Relaxed surfaces of MgHg4Te5 (I-4)

Miller indices refer to the conventional cell with roughly a = 10.3 Å, c = 6.5 Å. A slab's termination, or an adsorbate's site, needn't be the most stable one. Unless it was free, the lattice is the bulk crystal's, which may come from another functional.

A (100) slab (12 Hg, 3 Mg and 15 Te atoms), relaxed in r2SCAN+rVV10:
30
Lattice="6.5085 0 0 0 10.2879 0 0 0 30.7653" pbc="T T F"
Te 4.627 6.332 8.169
Hg 6.503 4.53 8.613
Te 1.919 2.825 9.182
Hg 6.046 8.086 9.877
Te 4.726 0.202 10
Mg 3.215 5.064 10.282
Hg 0.095 1.875 11.221
Te 1.731 7.235 11.312
Te 4.978 4.109 12.242
Hg 3.445 9.463 12.248
Te 1.638 1.02 13.39
Hg 0.03 6.203 13.351
Hg 3.315 3.133 14.282
Te 4.893 8.258 14.364
Mg 6.503 0 15.383
Te 1.672 5.144 15.383
Te 4.893 2.03 16.401
Hg 3.315 7.155 16.483
Hg 0.03 4.085 17.414
Te 1.638 9.268 17.376
Hg 3.445 0.825 18.517
Te 4.978 6.179 18.524
Te 1.731 3.053 19.453
Hg 0.095 8.413 19.545
Mg 3.215 5.223 20.484
Te 4.726 10.086 20.765
Hg 6.046 2.202 20.889
Te 1.919 7.463 21.584
Hg 6.503 5.758 22.152
Te 4.627 3.956 22.596

A (120) slab (20 Hg, 5 Mg and 25 Te atoms), relaxed in r2SCAN+rVV10:
50
Lattice="6.5085 0 0 0 23.0044 0 0 0 23.5723" pbc="T T F"
Te 4.919 0.014 6.918
Te 4.89 13.774 6.937
Te 4.919 4.623 6.956
Te 4.92 9.207 6.981
Te 4.962 18.394 6.988
Hg 3.622 2.311 7.77
Hg 3.592 6.905 7.805
Mg 3.627 11.49 7.784
Hg 3.632 16.106 7.783
Hg 3.647 20.702 7.763
Hg 6.309 0.017 9.341
Hg 6.312 13.765 9.34
Hg 6.319 4.608 9.373
Hg 6.277 9.209 9.42
Mg 6.4 18.404 9.367
Te 1.501 2.306 9.543
Te 1.511 11.486 9.512
Te 1.457 16.094 9.5
Te 1.47 20.704 9.476
Te 1.471 6.915 9.567
Te 4.819 18.409 11.707
Hg 3.17 20.725 11.747
Te 4.793 0.039 11.771
Mg 3.136 2.3 11.786
Te 4.793 4.562 11.801
Hg 3.17 6.88 11.825
Hg 3.157 11.513 11.812
Te 4.825 13.803 11.786
Hg 3.157 16.093 11.76
Te 4.819 9.197 11.865
Te 1.501 2.295 14.03
Te 1.471 20.691 14.006
Te 1.47 6.901 14.096
Te 1.457 11.511 14.072
Te 1.511 16.119 14.061
Hg 6.309 4.584 14.231
Mg 6.4 9.201 14.206
Hg 6.312 13.841 14.232
Hg 6.277 18.397 14.152
Hg 6.319 22.998 14.199
Hg 3.622 2.29 15.802
Hg 3.647 6.903 15.809
Hg 3.632 11.499 15.789
Mg 3.627 16.116 15.788
Hg 3.592 20.7 15.768
Te 4.962 9.211 16.584
Te 4.89 13.832 16.635
Te 4.92 18.398 16.592
Te 4.919 22.982 16.617
Te 4.919 4.587 16.654

A (312) slab (20 Hg, 5 Mg and 25 Te atoms), relaxed in r2SCAN+rVV10 with the first 10 atoms held:
50
Lattice="7.9693 0 0 2.6539 18.7848 0 0 0 23.583" pbc="T T F"
Te 5.314 0.938 11.79
Hg 5.319 3.762 11.791
Te 2.644 4.679 11.762
Hg 2.649 7.509 11.792
Te 7.954 8.446 11.821
Hg 7.966 11.273 11.784
Te 5.307 12.244 11.794
Mg 5.312 15.027 11.79
Te 2.688 15.954 11.785
Hg 2.659 18.778 11.795
Te 5.237 0.885 6.947
Te 7.872 8.412 6.941
Te 5.243 12.139 6.94
Te 2.524 4.605 7.003
Te 2.566 15.899 6.951
Hg 4.934 3.513 7.799
Hg 2.281 7.245 7.786
Mg 7.609 11.016 7.773
Hg 4.961 14.775 7.777
Hg 10.279 18.531 7.776
Hg 4.084 0.058 9.348
Mg 1.371 3.789 9.396
Hg 6.734 7.599 9.355
Hg 4.092 11.334 9.358
Hg 9.385 15.083 9.368
Te 1.391 0.996 9.53
Te 6.717 4.743 9.523
Te 4.032 8.493 9.531
Te 9.347 12.23 9.497
Te 6.685 15.996 9.566
Te 9.356 12.264 14.045
Te 6.671 15.982 14.025
Te 1.385 0.968 14.079
Te 6.702 4.757 14.058
Te 4.056 8.489 14.056
Hg 4.087 0.044 14.228
Hg 1.431 3.818 14.201
Mg 6.686 7.551 14.187
Hg 4.073 11.34 14.232
Hg 9.385 15.11 14.231
Hg 4.963 3.499 15.806
Hg 2.274 7.261 15.785
Hg 7.613 11.012 15.784
Hg 4.942 14.772 15.826
Mg 10.268 18.534 15.795
Te 5.246 0.864 16.631
Te 2.572 4.629 16.62
Te 7.841 8.368 16.578
Te 5.23 12.145 16.65
Te 2.552 15.934 16.643

A (110) slab (16 Hg, 4 Mg and 20 Te atoms), relaxed in r2SCAN+rVV10 with the first 18 atoms held:
40
Lattice="7.9693 0 0 2.6539 11.8822 0 0 0 28.8692" pbc="T T F"
Te 3.996 3.597 11.519
Te 9.308 9.538 11.519
Hg 1.322 4.154 12.248
Hg 6.633 10.096 12.248
Te 7.974 1.758 12.955
Te 5.316 7.699 12.955
Hg 5.315 2.38 13.7
Hg 2.658 8.321 13.7
Te 3.985 0 14.435
Te 1.327 5.941 14.435
Hg 1.324 0.594 15.169
Hg 6.635 6.535 15.169
Te 5.327 4.139 15.914
Te 2.67 10.08 15.914
Hg 2.662 4.754 16.621
Hg 7.974 10.695 16.621
Te 1.295 2.389 17.35
Te 6.607 8.33 17.35
Te 3.008 3.61 7.009
Hg 0.812 2.544 8.008
Te 6.76 0.838 8.46
Te 3.956 6.879 8.473
Hg 4.55 2.451 8.928
Hg 4.765 9.297 9.204
Hg 9.57 7.224 9.942
Te 7.853 5.104 9.963
Te 5.465 11.681 10.145
Mg 0.067 0.037 10.795
Mg 5.327 5.93 10.785
Mg 6.638 3.001 18.095
Mg 3.976 8.944 18.112
Te 4.99 0.769 18.69
Te 2.761 6.534 18.84
Hg 7.949 6.503 18.99
Hg 9.751 11.499 19.771
Hg 2.132 1.361 19.94
Te 6.832 4.492 20.449
Te 4.108 10.493 20.456
Hg 4.105 4.514 20.584
Te 2.331 3.084 21.989

A (110) slab (16 Hg, 4 Mg and 20 Te atoms), relaxed in r2SCAN+rVV10 with the first 18 atoms held:
40
Lattice="6.5085 0 0 0 14.5492 0 0 0 28.8692" pbc="T T F"
Te 4.857 5.117 11.519
Te 1.603 12.392 11.519
Hg 3.256 2.903 12.248
Hg 0.002 10.178 12.248
Te 4.906 0.722 12.955
Te 1.652 7.996 12.955
Hg 6.507 5.824 13.7
Hg 3.253 13.098 13.7
Te 1.627 3.637 14.435
Te 4.881 10.912 14.435
Hg 6.507 1.451 15.169
Hg 3.253 8.726 15.169
Te 4.906 6.553 15.914
Te 1.652 13.828 15.914
Hg 3.256 4.372 16.621
Hg 0.002 11.646 16.621
Te 4.857 2.158 17.35
Te 1.603 9.432 17.35
Te 1.353 11.487 7.216
Te 1.99 6.713 8.327
Te 5.311 13.651 8.349
Hg 0.679 9.165 8.38
Hg 3.369 0.796 9.07
Hg 3.333 11.675 9.112
Hg 0.412 5.112 9.757
Te 1.385 2.316 10.138
Te 4.879 9.46 10.065
Mg 3.273 7.335 10.751
Mg 6.447 14.47 10.767
Mg 3.193 0.079 18.102
Mg 0.019 7.214 18.118
Te 4.64 12.233 18.732
Te 1.625 5.09 18.805
Hg 3.666 9.437 19.112
Hg 0.079 2.874 19.757
Hg 0.115 13.753 19.799
Te 2.057 0.898 20.521
Hg 3.933 5.384 20.489
Te 5.244 7.837 20.542
Te 4.607 3.062 21.654

A (110) slab (16 Hg, 4 Mg and 20 Te atoms), relaxed in r2SCAN+rVV10 with the first 18 atoms held:
40
Lattice="6.5085 0 0 0 14.5492 0 0 0 28.8692" pbc="T T F"
Mg 0 0 11.532
Mg 3.254 7.275 11.532
Te 4.857 5.117 12.253
Te 1.603 12.392 12.253
Hg 3.256 2.903 12.983
Hg 0.002 10.178 12.983
Te 4.906 0.722 13.689
Te 1.652 7.996 13.689
Hg 6.507 5.824 14.435
Hg 3.253 13.098 14.435
Te 1.627 3.637 15.169
Te 4.881 10.912 15.169
Hg 6.507 1.451 15.903
Hg 3.253 8.726 15.903
Te 4.906 6.553 16.649
Te 1.652 13.828 16.649
Hg 3.256 4.372 17.355
Hg 0.002 11.646 17.355
Te 5.179 3.693 7.564
Te 1.908 10.836 7.725
Hg 0.069 12.576 8.418
Hg 3.268 2.78 9.084
Te 1.949 6.482 9.208
Hg 0.614 8.845 9.253
Te 4.697 14.139 9.392
Hg 6.281 4.806 9.81
Hg 3.325 11.758 10.085
Te 4.876 9.465 10.783
Te 1.389 2.354 10.932
Te 4.718 1.994 18.016
Te 1.605 9.37 18.09
Mg 0.041 7.152 18.841
Mg 3.235 14.255 18.965
Te 1.389 4.787 19.518
Hg 3.809 10.147 19.59
Te 5.23 12.445 19.73
Hg 0.159 1.5 19.809
Hg 3.275 6.376 20.443
Te 5.146 8.104 21.09
Te 2.033 0.481 21.287

A (100) slab (16 Hg, 4 Mg and 20 Te atoms), relaxed in r2SCAN+rVV10 with the first 12 atoms held:
40
Lattice="6.5085 0 0 0 10.2879 0 0 0 35.9092" pbc="T T F"
Mg 0 0 15.383
Te 1.627 5.144 15.383
Te 4.906 2.036 16.398
Hg 3.256 7.209 16.409
Hg 6.507 4.117 17.448
Te 1.603 9.272 17.419
Hg 3.253 1.027 18.461
Te 4.857 6.159 18.491
Te 1.652 3.108 19.511
Hg 0.002 8.223 19.5
Te 4.881 0 20.527
Mg 3.254 5.144 20.527
Te 4.605 6.335 8.154
Hg 6.476 4.527 8.6
Te 1.886 2.822 9.183
Hg 6.029 8.068 9.873
Te 4.725 0.192 10.012
Mg 3.182 5.072 10.257
Hg 0.083 1.873 11.244
Te 1.715 7.235 11.319
Te 4.939 4.104 12.216
Hg 3.41 9.465 12.25
Hg 6.503 6.169 13.327
Te 1.641 1.042 13.408
Hg 3.333 3.157 14.319
Te 4.896 8.263 14.347
Hg 0.078 1.987 21.59
Te 1.642 7.168 21.562
Te 4.895 4.102 22.501
Hg 3.249 9.263 22.582
Te 1.685 1.04 23.693
Hg 0.156 5.967 23.659
Te 4.97 8.197 24.591
Hg 3.337 3.271 24.665
Mg 6.436 0.072 25.652
Te 1.471 4.952 25.897
Hg 2.774 7.364 26.036
Te 5.14 2.321 26.726
Hg 3.222 0.617 27.309
Te 1.35 9.097 27.755
